Relaxed structures: LaPd6Te2

One point defect at a time was put into LaPd6Te2: Pd vacancy (next to 4 La and 8 Pd); Pd-on-Te antisite (5-fold site). The perfect cell has 36 atoms. Its lattice was held, and the atoms relaxed.

LaPd6Te2 (Cm), relaxed in r2SCAN:
{"group": "Cm", "cell": {"a": 5.899, "b": 5.899, "c": 10.955, "beta": 105.62}, "sites": [["La", "2a", 0.0003, 0, 0.0001], ["Pd", "2a", 0.0024, 0.5, 0.0042], ["Pd", "2a", 0.3008, 0.5, 0.6021], ["Pd", "4b", 0.1503, 0.25, 0.8007], ["Pd", "4b", 0.3518, 0.2501, 0.2036], ["Te", "2a", 0.178, 0.5, 0.3562], ["Te", "2a", 0.3169, 0, 0.6336]]}

LaPd6Te2 (Cm), relaxed in PBEsol:
{"group": "Cm", "cell": {"a": 5.813, "b": 5.813, "c": 10.864, "beta": 105.52}, "sites": [["La", "2a", 0.0001, 0, 0.9999], ["Pd", "2a", 0.0025, 0.5, 0.0046], ["Pd", "2a", 0.3011, 0.5, 0.6025], ["Pd", "4b", 0.1501, 0.2501, 0.8003], ["Pd", "4b", 0.352, 0.25, 0.204], ["Te", "2a", 0.1791, 0.5, 0.3583], ["Te", "2a", 0.3154, 0, 0.631]]}

A neutral Pd vacancy (next to 4 La and 8 Pd) in LaPd6Te2 (Cm), 36-atom cell, relaxed in r2SCAN:
35
Lattice="-8.342 0 0 0 8.342 0 2.0855 2.0855 -10.5505" pbc="T T T"
La -2.024 6.318 -10.548
Pd -4.179 2.067 -8.502
Pd -6.275 4.163 -8.502
Pd -2.066 4.17 -8.5
Pd -4.172 6.276 -8.5
Pd 0.008 2.084 -8.39
Pd 0.001 6.259 -8.388
Pd -6.258 8.35 -8.39
Pd -2.083 8.343 -8.388
Te -4.175 4.167 -6.742
Te 0.005 4.167 -6.664
Te -4.175 8.347 -6.664
Te 0.003 8.345 -6.672
Pd -2.125 2.126 -6.369
Pd -6.216 6.217 -6.369
Pd -2.127 6.215 -6.366
Pd -6.217 2.125 -6.322
Te -2.088 2.09 -3.774
Te -6.252 6.254 -3.774
Te -2.088 6.254 -3.778
Te -6.253 2.089 -3.71
Pd -2.088 4.179 -2.182
Pd -4.163 6.254 -2.182
Pd -0.005 6.255 -2.191
Pd -2.087 8.337 -2.191
Pd -4.153 2.088 -2.105
Pd -0.017 2.086 -2.112
Pd -6.254 4.189 -2.105
Pd -6.255 8.325 -2.112
Pd -6.258 2.084 -0.044
Pd -2.086 2.084 -0.044
La -0.063 4.232 0
Pd -6.258 6.256 -0.044
La -4.11 8.279 0
La -0.064 8.278 -0.008

A neutral Pd vacancy (next to 4 La and 8 Pd) in LaPd6Te2 (Cm), 36-atom cell, relaxed in PBEsol:
35
Lattice="-8.2212 0 0 0 8.2212 0 2.0553 2.0553 -10.4677" pbc="T T T"
La -1.988 6.233 -10.463
La 1.987 6.232 -10.465
La -1.989 10.208 -10.465
Pd -4.118 2.039 -8.434
Pd -6.182 4.103 -8.434
Pd -2.038 4.11 -8.433
Pd -4.111 6.183 -8.433
Pd 0.008 2.054 -8.318
Pd 0.001 6.168 -8.316
Pd -6.167 8.229 -8.318
Pd -2.053 8.222 -8.316
Te -4.115 4.106 -6.666
Te 0.005 4.107 -6.583
Te -4.114 8.226 -6.583
Te 0.003 8.224 -6.579
Pd -6.129 2.092 -6.276
Pd -2.092 2.094 -6.324
Pd -6.127 6.129 -6.324
Pd -2.095 6.126 -6.323
Te -2.057 2.059 -3.766
Te -6.162 6.164 -3.766
Te -2.057 6.164 -3.774
Te -6.163 2.058 -3.703
Pd -2.057 4.118 -2.171
Pd -4.104 6.164 -2.171
Pd -0.005 6.165 -2.179
Pd -2.056 8.216 -2.179
Pd -4.094 2.057 -2.093
Pd -0.016 2.057 -2.098
Pd -6.164 4.127 -2.093
Pd -6.165 8.205 -2.098
Pd -6.167 2.054 -0.048
Pd -2.056 2.054 -0.048
Pd -6.167 6.165 -0.048
La -0.069 8.153 -0.004

A neutral Pd-on-Te antisite (5-fold site) in LaPd6Te2 (Cm), 36-atom cell, relaxed in r2SCAN:
36
Lattice="-8.342 0 0 0 8.342 0 2.0855 2.0855 -10.5505" pbc="T T T"
La 2.069 10.411 -10.545
Pd -2.086 4.148 -8.469
Pd -4.194 6.256 -8.469
Pd 0.023 6.26 -8.456
Pd -2.082 8.365 -8.456
Pd -4.158 2.085 -8.417
Pd -0.013 2.086 -8.405
Pd -6.257 4.184 -8.417
Pd -6.256 8.329 -8.405
Te -4.147 4.195 -6.676
Te -0.026 4.199 -6.658
Te -4.143 8.316 -6.658
Te -0.024 8.318 -6.659
Pd -2.09 6.252 -6.479
Pd -6.256 2.086 -6.363
Pd -2.088 2.092 -6.313
Pd -6.25 6.254 -6.313
Pd -2.082 6.26 -3.851
Te -6.258 2.084 -3.788
Te -2.085 2.081 -3.704
Te -6.261 6.257 -3.704
Pd -4.19 2.08 -2.156
Pd 0.018 2.082 -2.152
Pd -6.262 4.151 -2.156
Pd -2.079 4.208 -2.158
Pd -4.134 6.262 -2.158
Pd -6.26 8.36 -2.152
Pd -0.038 6.261 -2.147
Pd -2.081 8.304 -2.147
Pd -2.084 6.258 -0.076
Pd -6.258 2.084 -0.029
Pd -2.084 2.084 -0.032
La -4.153 4.189 -0.032
La -0.019 4.188 -0.023
Pd -6.258 6.258 -0.032
La -4.154 8.323 -0.023

A neutral Pd-on-Te antisite (5-fold site) in LaPd6Te2 (Cm), 36-atom cell, relaxed in PBEsol:
36
Lattice="-8.2212 0 0 0 8.2212 0 2.0553 2.0553 -10.4677" pbc="T T T"
La 2.041 10.262 -10.463
Pd -2.056 4.087 -8.402
Pd -4.134 6.165 -8.402
Pd 0.023 6.168 -8.39
Pd -2.053 8.244 -8.39
Pd -4.1 2.054 -8.349
Pd -0.011 2.055 -8.339
Pd -6.167 4.121 -8.349
Pd -6.166 8.21 -8.339
Te -4.085 4.137 -6.598
Te -0.029 4.141 -6.577
Te -4.081 8.192 -6.577
Te -0.028 8.194 -6.58
Pd -2.059 6.162 -6.432
Pd -6.164 2.057 -6.318
Pd -2.057 2.062 -6.272
Pd -6.159 6.164 -6.272
Te -6.168 2.053 -3.772
Pd -2.053 6.168 -3.845
Te -2.055 2.052 -3.699
Te -6.169 6.166 -3.699
Pd -4.126 2.05 -2.14
Pd 0.014 2.051 -2.136
Pd -6.171 4.095 -2.14
Pd -2.049 4.145 -2.141
Pd -4.076 6.172 -2.141
Pd -0.035 6.17 -2.132
Pd -6.17 8.235 -2.136
Pd -2.051 8.186 -2.132
Pd -2.053 6.168 -0.065
Pd -6.167 2.054 -0.033
Pd -2.053 2.053 -0.035
La -4.094 4.127 -0.03
La -0.016 4.125 -0.022
Pd -6.168 6.168 -0.035
La -4.096 8.205 -0.022
